Relaxed point defects in Bi3OSe3 (P63/m)

Each is one defect in a periodic cell, named by the atoms that it adds and removes. Nearby atoms may have rearranged, and its site needn't be the most stable one. Unless it was free, the lattice is the bulk crystal's, which may come from another functional.

One Bi vacancy (Bi23O8Se24), relaxed in r2SCAN+rVV10:
55
Lattice="-4.3029 7.4529 -6.1049 0 0 -12.2099 -12.9087 -7.4529 -24.4197" pbc="T T T"
O -12.97 -2.543 -35.103
Bi -14.253 -0.918 -35.103
Bi -10.827 -5.254 -32.138
Bi -11.607 0.686 -32.096
Se -13.921 -4.702 -31.954
Se -14.289 -0.56 -32.036
O -12.924 2.444 -32.037
Se -11.005 -5.228 -28.998
Bi -13.808 -4.515 -28.998
O -12.899 -2.503 -28.998
Bi -10.719 -2.342 -28.998
Bi -14.179 -0.658 -28.998
Se -11.476 0.474 -28.998
Se -13.921 -4.702 -26.043
Se -14.289 -0.56 -25.961
O -12.924 2.444 -25.96
Bi -10.827 -5.254 -25.859
Bi -7.727 -2.983 -25.922
Se -10.538 -2.319 -25.95
Bi -11.607 0.686 -25.901
Se -9.613 2.769 -25.944
Se -11.075 -5.309 -22.894
Se -7.575 -2.82 -22.894
Bi -10.905 -2.44 -22.894
Se -11.487 0.505 -22.894
Se -6.672 2.244 -22.894
Bi -9.504 2.914 -22.894
O -8.608 4.936 -22.894
Bi -7.727 -2.983 -19.865
Se -10.538 -2.319 -19.837
Se -5.692 -0.557 -19.839
Bi -6.472 2.218 -19.828
Se -9.613 2.769 -19.844
Se -6.186 5.156 -19.839
Se -7.6 -2.834 -16.789
Bi -5.581 -0.758 -16.789
Se -2.908 0.495 -16.789
Se -6.675 2.241 -16.789
Bi -9.514 2.945 -16.789
Se -3.289 4.691 -16.789
O -8.582 4.945 -16.789
Bi -6.393 5.222 -16.789
Se -5.692 -0.557 -13.739
Bi -2.933 0.703 -13.725
Bi -6.472 2.218 -13.749
O -4.28 2.442 -13.73
Bi -3.349 4.444 -13.691
Se -6.186 5.156 -13.738
Bi -5.529 -0.697 -10.684
Se -2.885 0.514 -10.684
Se -3.361 4.588 -10.684
Bi -6.355 5.17 -10.684
Bi -3.349 4.444 -7.677
Bi -2.933 0.703 -7.643
O -4.28 2.442 -7.637
